Relaxed structures: Fm-3m Al(100) on Fm-3m LaSe(100)

9 cells of Al(100) on 4 of LaSe(100), with [01-1] along [011]; the film is strained by +2.0% and +2.0% in the plane and −1.9% along its normal. The learned potential PET-MAD placed the film on the substrate, for up to three pairs of terminations. DFT then relaxed up to 6 Å on each side of the interface, with the rest of the substrate held and the rest of the film rigid, and the same atoms of each slab alone.

The interface (Al54La16Se16), relaxed in r2SCAN+rVV10:
86
Lattice="8.6033 0 0 0 8.6033 0 0 0 35.84" pbc="T T F"
Se 4.301 0.008 6.726
Se 8.602 0.008 6.726
Se 4.301 4.31 6.726
Se 8.602 4.31 6.726
La 2.149 2.159 7.02
La 6.45 2.159 7.02
La 2.149 6.461 7.02
La 6.45 6.461 7.02
La -0.001 0.003 9.877
La 4.301 0.003 9.877
Se 2.15 2.154 9.921
Se 6.451 2.154 9.921
La -0.001 4.304 9.877
La 4.301 4.304 9.877
Se 2.15 6.455 9.921
Se 6.451 6.455 9.921
La 2.152 2.152 12.884
La 6.454 2.151 12.851
La 2.152 6.453 12.92
La 6.454 6.454 12.884
Se 0.004 4.305 13.056
Se 4.301 4.305 13.056
Se 0.004 8.602 13.057
Se 4.301 8.602 13.057
Se 6.455 2.152 15.8
Se 2.154 2.151 15.854
Se 2.154 6.452 15.911
Se 6.455 6.451 15.854
La 4.35 0.045 16.349
La 4.349 4.257 16.346
La 8.562 4.257 16.348
La 8.56 0.045 16.35
Al 6.469 2.114 19.037
Al 0.66 2.119 19.161
Al 3.671 2.119 19.163
Al 6.467 4.915 19.164
Al 6.467 7.926 19.16
Al 0.739 4.988 19.329
Al 3.593 4.99 19.332
Al 0.735 7.848 19.32
Al 3.598 7.847 19.323
Al 2.166 0.718 21.155
Al 5.06 0.709 21.154
Al 7.876 0.709 21.154
Al 2.166 3.514 21.158
Al 5.06 3.525 21.155
Al 7.876 3.525 21.155
Al 2.165 6.422 21.191
Al 5.07 6.42 21.157
Al 7.866 6.42 21.157
Al 0.724 2.117 23.09
Al 3.609 2.117 23.09
Al 6.468 2.117 23.095
Al 0.722 4.975 23.057
Al 3.611 4.975 23.056
Al 6.468 4.976 23.09
Al 0.722 7.864 23.059
Al 3.611 7.864 23.058
Al 6.468 7.862 23.09
Al 2.167 0.683 25.114
Al 5.034 0.683 25.114
Al 7.902 0.683 25.114
Al 2.167 3.551 25.114
Al 5.034 3.551 25.114
Al 7.902 3.551 25.114
Al 2.167 6.419 25.114
Al 5.034 6.419 25.114
Al 7.902 6.419 25.114
Al 0.732 2.117 27.096
Al 3.599 2.117 27.096
Al 6.467 2.117 27.096
Al 0.732 4.984 27.096
Al 3.599 4.984 27.096
Al 6.467 4.984 27.096
Al 0.732 7.852 27.096
Al 3.599 7.852 27.096
Al 6.467 7.852 27.096
Al 2.165 0.68 29.095
Al 5.032 0.68 29.095
Al 7.9 0.68 29.095
Al 2.165 3.548 29.095
Al 5.032 3.548 29.095
Al 7.9 3.548 29.095
Al 2.165 6.416 29.095
Al 5.032 6.416 29.095
Al 7.9 6.416 29.095

The strained slab of Fm-3m Al(100) alone (Al54), relaxed in r2SCAN+rVV10:
54
Lattice="8.6033 0 0 0 8.6033 0 0 0 23.04" pbc="T T F"
Al 0.735 2.119 6.613
Al 3.603 2.119 6.613
Al 6.47 2.119 6.613
Al 0.735 4.987 6.613
Al 3.603 4.987 6.613
Al 6.47 4.987 6.613
Al 0.735 7.855 6.613
Al 3.603 7.855 6.613
Al 6.47 7.855 6.613
Al 2.169 0.685 8.555
Al 5.036 0.685 8.555
Al 7.904 0.685 8.555
Al 2.169 3.553 8.555
Al 5.036 3.553 8.555
Al 7.904 3.553 8.555
Al 2.169 6.421 8.555
Al 5.036 6.421 8.555
Al 7.904 6.421 8.555
Al 0.735 2.119 10.461
Al 3.603 2.119 10.461
Al 6.47 2.119 10.461
Al 0.735 4.987 10.461
Al 3.603 4.987 10.461
Al 6.47 4.987 10.461
Al 0.735 7.855 10.461
Al 3.603 7.855 10.461
Al 6.47 7.855 10.461
Al 2.169 0.686 12.514
Al 5.037 0.686 12.514
Al 7.905 0.686 12.514
Al 2.169 3.554 12.514
Al 5.037 3.554 12.514
Al 7.905 3.554 12.514
Al 2.169 6.422 12.514
Al 5.037 6.422 12.514
Al 7.905 6.422 12.514
Al 0.734 2.119 14.496
Al 3.602 2.119 14.496
Al 6.47 2.119 14.496
Al 0.734 4.987 14.496
Al 3.602 4.987 14.496
Al 6.47 4.987 14.496
Al 0.734 7.855 14.496
Al 3.602 7.855 14.496
Al 6.47 7.855 14.496
Al 2.167 0.683 16.494
Al 5.035 0.683 16.494
Al 7.903 0.683 16.494
Al 2.167 3.551 16.494
Al 5.035 3.551 16.494
Al 7.903 3.551 16.494
Al 2.167 6.419 16.494
Al 5.035 6.419 16.494
Al 7.903 6.419 16.494
